Relaxed structures: Ag(001) on Ta-ended TaN(0001) (ε-TaN structure)

The metal film is strained to fit the substrate, and the learned potential PET-MAD placed it. DFT then relaxed the substrate's upper half and the film's two nearest planes, with the rest of the film rigid.

The substrate's slab alone (45 N and 45 Ta atoms), relaxed in r2SCAN+rVV10:
90
Lattice="0 8.9876 0 -12.9725 4.4938 0 0 0 26.8722" pbc="T T F"
Ta 0 0 5.5
N -0.967 1.674 5.515
N -3.561 2.819 5.515
N -11.04 4.494 5.515
Ta -7.784 4.494 5.5
N -5.851 4.494 5.515
Ta -2.595 4.494 5.5
N -0.662 4.494 5.515
N -8.75 6.168 5.515
N -3.561 6.168 5.515
N -11.345 7.313 5.515
N -6.156 7.313 5.515
N -0.967 7.313 5.515
Ta -10.378 8.987 5.5
N -8.445 8.987 5.515
Ta -5.189 8.987 5.5
N -3.256 8.987 5.515
N -11.345 10.662 5.515
N -6.156 10.662 5.515
N -8.75 11.807 5.515
Ta -2.595 1.498 6.701
Ta -5.189 2.996 6.701
Ta 0 2.996 6.701
Ta -10.378 5.992 6.701
Ta -5.189 5.992 6.701
Ta 0 5.992 6.701
Ta -7.784 7.49 6.701
Ta -2.595 7.49 6.701
Ta -7.784 10.486 6.701
Ta -10.378 11.983 6.701
Ta 0 0 8.281
N -1.019 1.765 8.281
N -3.613 2.729 8.281
N -10.935 4.494 8.281
Ta -7.784 4.494 8.281
N -5.746 4.494 8.281
Ta -2.595 4.494 8.281
N -0.557 4.494 8.281
N -8.802 6.259 8.281
N -3.613 6.259 8.281
N -11.397 7.223 8.281
N -6.208 7.223 8.281
N -1.019 7.223 8.281
Ta -10.378 8.988 8.281
N -8.34 8.988 8.281
Ta -5.189 8.988 8.281
N -3.151 8.988 8.281
N -11.397 10.752 8.281
N -6.208 10.752 8.281
N -8.802 11.717 8.281
Ta -2.595 1.498 9.713
Ta -5.189 2.995 9.713
Ta -0.001 2.995 9.713
Ta -10.378 5.992 9.713
Ta -5.189 5.992 9.713
Ta 0 5.992 9.713
Ta -7.784 7.489 9.713
Ta -2.595 7.489 9.713
Ta -7.784 10.486 9.713
Ta -10.379 11.983 9.713
Ta 0 0 11.212
N -1.015 1.757 11.165
N -3.61 2.737 11.166
N -10.943 4.494 11.166
Ta -7.783 4.494 11.212
N -5.754 4.494 11.166
Ta -2.594 4.494 11.212
N -0.565 4.494 11.166
N -8.798 6.251 11.165
N -3.609 6.251 11.165
N -11.393 7.23 11.166
N -6.204 7.23 11.166
N -1.015 7.23 11.166
Ta -10.378 8.987 11.212
N -8.349 8.988 11.166
Ta -5.189 8.987 11.212
N -3.16 8.988 11.166
N -11.393 10.745 11.165
N -6.204 10.745 11.165
N -8.799 11.724 11.166
Ta -2.595 1.5 12.582
Ta -5.19 2.997 12.582
Ta -0.001 2.997 12.582
Ta -10.378 5.993 12.582
Ta -5.189 5.993 12.582
Ta 0 5.993 12.582
Ta -7.785 7.49 12.582
Ta -2.596 7.49 12.582
Ta -7.784 10.487 12.582
Ta -10.379 11.984 12.582

The strained film alone (60 Ag atoms), relaxed in r2SCAN+rVV10:
60
Lattice="0 8.9876 0 -12.9725 4.4938 0 0 0 26.8722" pbc="T T F"
Ag -1.466 1.525 14.637
Ag -4.925 3.323 14.637
Ag -10.979 4.221 14.637
Ag -2.33 4.221 14.637
Ag -8.384 5.12 14.637
Ag -5.79 6.019 14.637
Ag -11.844 6.918 14.637
Ag -3.195 6.918 14.637
Ag -9.249 7.817 14.637
Ag -0.601 7.816 14.637
Ag -6.655 8.715 14.637
Ag -12.708 9.614 14.637
Ag -4.06 9.614 14.637
Ag -10.114 10.513 14.637
Ag -7.519 11.412 14.637
Ag -3.194 2.424 16.766
Ag -9.247 3.322 16.766
Ag -0.599 3.322 16.766
Ag -6.653 4.221 16.766
Ag -12.707 5.12 16.766
Ag -4.058 5.12 16.766
Ag -10.112 6.019 16.766
Ag -1.464 6.019 16.766
Ag -7.518 6.917 16.766
Ag -4.923 7.816 16.766
Ag -10.977 8.715 16.766
Ag -2.329 8.715 16.766
Ag -8.383 9.614 16.766
Ag -5.788 10.512 16.766
Ag -11.842 11.411 16.766
Ag -1.463 1.525 18.938
Ag -4.922 3.322 18.938
Ag -10.976 4.221 18.938
Ag -2.328 4.221 18.938
Ag -8.381 5.12 18.938
Ag -5.787 6.018 18.938
Ag -11.841 6.917 18.938
Ag -3.192 6.917 18.938
Ag -9.246 7.816 18.938
Ag -0.598 7.816 18.938
Ag -6.652 8.715 18.938
Ag -12.706 9.614 18.938
Ag -4.057 9.614 18.938
Ag -10.111 10.512 18.938
Ag -7.517 11.411 18.938
Ag -3.192 2.423 20.976
Ag -9.246 3.322 20.976
Ag -0.598 3.322 20.976
Ag -6.652 4.221 20.976
Ag -12.706 5.12 20.976
Ag -4.057 5.12 20.976
Ag -10.111 6.019 20.976
Ag -1.463 6.019 20.976
Ag -7.517 6.917 20.976
Ag -4.922 7.816 20.976
Ag -10.976 8.715 20.976
Ag -2.328 8.715 20.976
Ag -8.381 9.614 20.976
Ag -5.787 10.512 20.976
Ag -11.841 11.411 20.976
